Relaxed point defects in Cs2CdBr6 (P2/m)

Each is one defect in a periodic cell, named by the atoms that it adds and removes. Nearby atoms may have rearranged, and its site needn't be the most stable one. Unless it was free, the lattice is the bulk crystal's, which may come from another functional.

One interstitial H atom (Br36Cd6Cs12H, charge +1), loosely relaxed in r2SCAN+rVV10:
55
Lattice="-11.1349 0 0.0001 0.2595 0 -11.2569 0 -16.5101 0" pbc="T T T"
Br -8.158 -13.777 -11.187
Cd -5.367 -13.731 -11.206
Cd 0.204 -13.729 -11.234
Br 0.228 -10.997 -11.172
Br -2.448 -2.754 -11.214
Cd -5.339 -2.743 -11.235
Br -2.557 -13.791 -11.112
Br -5.338 -0.012 -11.066
Cd 0.242 -2.873 -10.736
Cs -8.114 -10.875 -8.763
Cs -7.968 -5.629 -8.82
Cs -2.498 -5.648 -8.767
Cs -8.099 -16.492 -8.663
Cs -2.629 -10.896 -8.748
Cs -2.595 -16.502 -8.644
Br -5.253 -8.21 -8.586
Br -10.75 -8.027 -8.627
Br -10.761 -13.964 -8.517
Br -5.256 -13.672 -8.48
Br -5.029 -2.902 -8.504
Br -10.535 -2.985 -8.161
Br -6.982 -2.77 -6.571
Br -1.716 -13.714 -6.542
Br -7.365 -13.682 -6.444
Br -1.687 -2.837 -6.383
Br -1.811 -8.278 -6.318
Br -7.431 -8.225 -6.249
Br -3.534 -13.657 -4.971
Br -8.785 -2.546 -4.968
Br -9.17 -13.755 -4.864
Br -3.531 -2.694 -4.856
Br -9.259 -8.251 -4.672
Br -3.632 -8.303 -4.741
Br -0.201 -2.041 -3.033
Br -5.697 -8.255 -2.78
Br -0.218 -8.307 -2.765
Br -0.188 -13.932 -2.652
Br -5.68 -13.754 -2.658
Cs -8.151 -5.417 -2.662
Br -5.618 -2.616 -2.677
Cs -2.859 -5.479 -2.571
Cs -8.192 -16.373 -2.475
Cs -3.069 -16.339 -2.461
Cs -8.369 -11.068 -2.499
Cs -2.776 -11.083 -2.464
H -0.086 -1.205 -1.808
Br -11.079 -5.37 -0.394
Br -8.357 -8.2 -0.186
Br -2.776 -8.212 -0.089
Br -5.529 -5.468 -0.083
Br -5.597 -10.988 -0.03
Cd -11.123 -8.204 -0.036
Cd -5.562 -8.245 -0.024
Br -8.399 -2.735 -0.019
Br -0.016 -0.177 -0.003

One interstitial H atom (Br36Cd6Cs12H, charge -1), relaxed in r2SCAN+rVV10:
55
Lattice="-11.1349 0 0.0001 0.2595 0 -11.2569 0 -16.5101 0" pbc="T T T"
Br -8.051 -13.848 -11.241
Br -10.749 -11.046 -11.185
Cd -10.782 -8.333 -11.242
Br -7.997 -8.336 -11.11
Br -2.433 -8.27 -11.085
Br -10.838 -5.56 -11.116
Br -5.292 -5.601 -10.997
Cs -2.532 -0.018 -8.951
Cs -2.422 -11.285 -8.823
Cs -8.069 -0.015 -8.835
Br 0.134 -14.052 -8.737
Cs -7.884 -11.26 -8.735
Cs -2.496 -5.451 -8.667
Cs -8.127 -5.415 -8.654
Br -5.146 -13.904 -8.647
Br -5.144 -2.677 -8.557
Br -4.99 -8.576 -8.513
Br -10.528 -8.285 -8.479
Br -10.748 -2.698 -8.542
Br -1.459 -8.318 -6.644
Br -7.011 -8.25 -6.64
Br -7.297 -2.733 -6.354
Br -1.745 -2.696 -6.393
Br -10.063 -11.551 -5.976
H -9.239 -13.198 -5.902
Br -8.367 -14.539 -5.798
Br -1.642 -12.633 -5.61
Br -3.305 -8.275 -5.063
Br -8.831 -8.005 -5.062
Br -9.123 -2.894 -4.781
Br -3.55 -2.87 -4.793
Br -3.753 -13.392 -4.642
Br -5.978 -13.942 -2.793
Br -5.651 -3.123 -2.774
Br -0.098 -3.054 -2.824
Cs -2.724 -16.468 -2.72
Br -11.005 -13.817 -2.71
Cs -8.406 -11.05 -2.688
Br -5.545 -8.15 -2.718
Br 0.041 -8.211 -2.672
Cs -8.423 -0.004 -2.657
Cs -2.514 -10.845 -2.512
Cs -2.754 -5.682 -2.457
Cs -8.298 -5.645 -2.382
Br -2.816 -13.8 -0.323
Br -0.03 -0.179 -0.252
Br -5.517 -0.146 -0.261
Br -5.488 -11.07 -0.211
Cd -11.122 -13.86 -0.09
Cd -5.556 -13.857 -0.071
Br -2.747 -2.86 -0.11
Br -8.313 -2.805 -0.065
Cd -5.493 -8.354 -0.043
Cd -5.522 -2.854 -0.029
Cd -11.093 -2.846 -0.043

One interstitial H atom (Br36Cd6Cs12H, atomic moments summing to 0.8 μB), loosely relaxed in r2SCAN+rVV10:
55
Lattice="-11.1349 0 0.0001 0.2595 0 -11.2569 0 -16.5101 0" pbc="T T T"
Cd -10.8 -8.344 -11.25
Cd -5.24 -8.341 -11.233
Cd -5.119 -13.875 -11.105
Br -5.207 -11.101 -11.148
Br -8 -8.363 -11.051
Br -2.435 -8.279 -11.055
Br -10.824 -5.585 -11.101
Br -5.27 -5.575 -11.106
Cs -2.355 -0.086 -8.978
Cs -7.967 -0.079 -8.886
Br -10.787 -14.032 -8.787
Cs -2.329 -11.208 -8.808
Cs -8.022 -11.313 -8.685
Cs -8.082 -5.404 -8.67
Cs -2.507 -5.321 -8.668
Br -10.747 -2.686 -8.58
Br -5.127 -2.591 -8.614
Br -5.089 -14.042 -8.475
Br -10.56 -8.408 -8.486
Br -4.954 -8.377 -8.468
Br -7.009 -8.317 -6.696
Br -1.481 -8.242 -6.69
Br -7.382 -2.699 -6.29
Br -1.853 -2.599 -6.229
Br -10.825 -11.517 -5.854
Br -8.155 -13.993 -5.836
H -9.413 -13.213 -5.802
Br -1.91 -12.732 -5.465
Br -8.877 -8.239 -5.12
Br -3.319 -8.189 -5.092
Br -4.191 -13.857 -5.042
Br -9.22 -2.927 -4.713
Br -3.699 -2.835 -4.657
Cs -2.464 -16.505 -2.803
Br -10.846 -13.858 -2.796
Br -5.737 -3.102 -2.809
Br -0.101 -3.128 -2.818
Br -5.833 -13.618 -2.691
Br -5.578 -8.34 -2.656
Br 0.001 -8.253 -2.673
Cs -8.248 -0.059 -2.744
Cs -8.428 -10.905 -2.608
Cs -2.724 -10.827 -2.51
Cs -2.783 -5.721 -2.457
Cs -8.331 -5.755 -2.433
Br -5.397 -0.077 -0.405
Br -2.701 -13.812 -0.326
Br -10.983 -0.164 -0.296
Cd -11.01 -13.879 -0.171
Br -8.121 -13.836 -0.151
Br -2.704 -2.808 -0.235
Br -8.257 -2.815 -0.144
Br -11.026 -11.094 -0.011
Cd -11.04 -2.863 -0.021
Cd -5.473 -2.816 -0.038
